Relaxed structures from a DFT study of OH adsorbed on Si-terminated CoSi2(111)

They can include metastable forms and reference structures, such as a clean host or a free molecule. Learned potentials proposed many of the starting structures, and made any amorphous part.

A slab (Co36HOSi72), relaxed in rev-vdW-DF2 with the first 54 atoms held:
110
Lattice="11.3475 0 0 -5.6737 9.8272 0 0 0 25" pbc="T T F"
Si 0 2.184 6
Si 3.783 2.184 6
Si 7.565 2.184 6
Si -1.891 5.46 6
Si 1.891 5.46 6
Si 5.674 5.46 6
Si -3.782 8.735 6
Si 0 8.735 6
Si 3.783 8.735 6
Co 1.891 1.092 6.772
Co 5.674 1.092 6.772
Co 9.456 1.092 6.772
Co 0 4.368 6.772
Co 3.783 4.368 6.772
Co 7.565 4.368 6.772
Co -1.891 7.643 6.772
Co 1.891 7.643 6.772
Co 5.674 7.643 6.772
Si 0 0 7.544
Si 3.783 0 7.544
Si 7.565 0 7.544
Si -1.891 3.276 7.544
Si 1.891 3.276 7.544
Si 5.674 3.276 7.544
Si -3.783 6.552 7.544
Si 0 6.552 7.544
Si 3.783 6.552 7.544
Si 1.891 1.092 9.088
Si 5.674 1.092 9.088
Si 9.456 1.092 9.088
Si 0 4.368 9.088
Si 3.783 4.368 9.088
Si 7.565 4.368 9.088
Si -1.891 7.643 9.088
Si 1.891 7.643 9.088
Si 5.674 7.643 9.088
Co 0 0 9.861
Co 3.783 0 9.861
Co 7.565 0 9.861
Co -1.891 3.276 9.861
Co 1.891 3.276 9.861
Co 5.674 3.276 9.861
Co -3.783 6.552 9.861
Co 0 6.552 9.861
Co 3.783 6.552 9.861
Si 0 2.184 10.633
Si 3.783 2.184 10.633
Si 7.565 2.184 10.633
Si -1.891 5.46 10.633
Si 1.891 5.46 10.633
Si 5.674 5.46 10.633
Si -3.782 8.735 10.633
Si 0 8.735 10.633
Si 3.783 8.735 10.633
Si -1.858 3.257 12.189
Si 1.928 3.262 12.194
Si 5.702 3.259 12.193
Si -3.76 6.523 12.194
Si 0.039 6.522 12.195
Si 3.813 6.529 12.187
Si -5.637 9.81 12.188
Si -1.859 9.821 12.194
Si 1.92 9.81 12.188
Co 0.033 2.17 12.932
Co 7.592 2.17 12.933
Co -1.863 5.438 12.941
Co -3.749 8.716 12.928
Co 0.026 8.715 12.928
Co 3.814 8.721 12.924
Co 3.812 2.183 12.956
Co 1.934 5.435 12.962
Co 5.688 5.433 12.956
Si 1.916 1.077 13.708
Si 5.699 1.077 13.705
Si 9.481 1.085 13.694
Si 0.029 4.353 13.717
Si 7.586 4.354 13.718
Si -1.867 7.627 13.706
Si 1.921 7.63 13.696
Si 5.696 7.629 13.697
Si 3.807 4.349 13.783
Si 0.022 2.163 15.244
Si 7.591 2.165 15.243
Si -3.763 8.714 15.238
Si 0.029 8.712 15.239
Si 3.805 8.776 15.218
Si 3.807 2.182 15.275
Si -1.868 5.436 15.257
Si 1.936 5.447 15.276
Si 5.68 5.449 15.264
Co 1.918 1.06 16.01
Co 5.695 1.057 16.004
Co 9.478 1.101 16.002
Co 0.03 4.361 16.023
Co 7.577 4.363 16.027
Co -1.868 7.627 16.011
Co 1.93 7.631 15.992
Co 5.679 7.632 15.996
Co 3.805 4.323 16.148
Si 1.847 3.202 16.683
Si 5.751 3.195 16.679
Si -1.873 3.273 16.706
Si -3.766 6.56 16.67
Si 0.02 6.555 16.676
Si 3.801 6.669 16.728
Si -5.662 9.814 16.686
Si -1.873 9.798 16.686
Si 1.916 9.812 16.685
O 3.765 5.484 17.984
H 4.614 5.368 18.456

A slab (Co36HOSi72), relaxed in rev-vdW-DF2 with the first 54 atoms held:
110
Lattice="11.3475 0 0 -5.6737 9.8272 0 0 0 25" pbc="T T F"
Si 0 2.184 6
Si 3.783 2.184 6
Si 7.565 2.184 6
Si -1.891 5.46 6
Si 1.891 5.46 6
Si 5.674 5.46 6
Si -3.782 8.735 6
Si 0 8.735 6
Si 3.783 8.735 6
Co 1.891 1.092 6.772
Co 5.674 1.092 6.772
Co 9.456 1.092 6.772
Co 0 4.368 6.772
Co 3.783 4.368 6.772
Co 7.565 4.368 6.772
Co -1.891 7.643 6.772
Co 1.891 7.643 6.772
Co 5.674 7.643 6.772
Si 0 0 7.544
Si 3.783 0 7.544
Si 7.565 0 7.544
Si -1.891 3.276 7.544
Si 1.891 3.276 7.544
Si 5.674 3.276 7.544
Si -3.783 6.552 7.544
Si 0 6.552 7.544
Si 3.783 6.552 7.544
Si 1.891 1.092 9.088
Si 5.674 1.092 9.088
Si 9.456 1.092 9.088
Si 0 4.368 9.088
Si 3.783 4.368 9.088
Si 7.565 4.368 9.088
Si -1.891 7.643 9.088
Si 1.891 7.643 9.088
Si 5.674 7.643 9.088
Co 0 0 9.861
Co 3.783 0 9.861
Co 7.565 0 9.861
Co -1.891 3.276 9.861
Co 1.891 3.276 9.861
Co 5.674 3.276 9.861
Co -3.783 6.552 9.861
Co 0 6.552 9.861
Co 3.783 6.552 9.861
Si 0 2.184 10.633
Si 3.783 2.184 10.633
Si 7.565 2.184 10.633
Si -1.891 5.46 10.633
Si 1.891 5.46 10.633
Si 5.674 5.46 10.633
Si -3.782 8.735 10.633
Si 0 8.735 10.633
Si 3.783 8.735 10.633
Si -1.859 3.257 12.195
Si 1.924 3.256 12.193
Si 5.706 3.256 12.193
Si -3.75 6.532 12.193
Si 0.033 6.53 12.192
Si 3.813 6.532 12.181
Si -5.64 9.809 12.192
Si -1.857 9.809 12.188
Si 1.923 9.809 12.191
Co 0.029 2.167 12.945
Co 3.812 2.164 12.937
Co 7.594 2.167 12.944
Co -1.862 5.442 12.945
Co 1.919 5.439 12.946
Co 5.704 5.44 12.946
Co -3.747 8.721 12.93
Co 0.027 8.719 12.933
Co 3.812 8.722 12.943
Si 1.915 1.077 13.706
Si 5.698 1.076 13.706
Si 9.48 1.078 13.711
Si 0.024 4.354 13.713
Si 3.806 4.356 13.687
Si 7.589 4.354 13.711
Si -1.867 7.63 13.707
Si 1.918 7.627 13.685
Si 5.697 7.629 13.678
Si 3.807 2.155 15.247
Si -3.747 8.727 15.24
Si 0.014 8.727 15.245
Si 0.026 2.168 15.262
Si 7.588 2.168 15.262
Si -1.867 5.446 15.261
Si 1.924 5.449 15.279
Si 5.693 5.446 15.281
Si 3.804 8.718 15.275
Co 1.915 1.075 16.012
Co 5.694 1.076 16.011
Co 9.479 1.083 16.015
Co 3.803 4.343 15.966
Co 0.019 4.353 16.018
Co 7.591 4.353 16.014
Co -1.87 7.632 16.012
Co 1.904 7.633 15.965
Co 5.706 7.635 15.954
Si -1.876 3.265 16.692
Si 1.912 3.258 16.669
Si 5.686 3.26 16.672
Si 0.017 6.55 16.671
Si -3.771 6.552 16.671
Si -5.653 9.806 16.669
Si -1.875 9.814 16.694
Si 1.905 9.81 16.673
Si 3.816 6.565 16.773
O 3.868 6.548 18.441
H 3.038 6.299 18.886
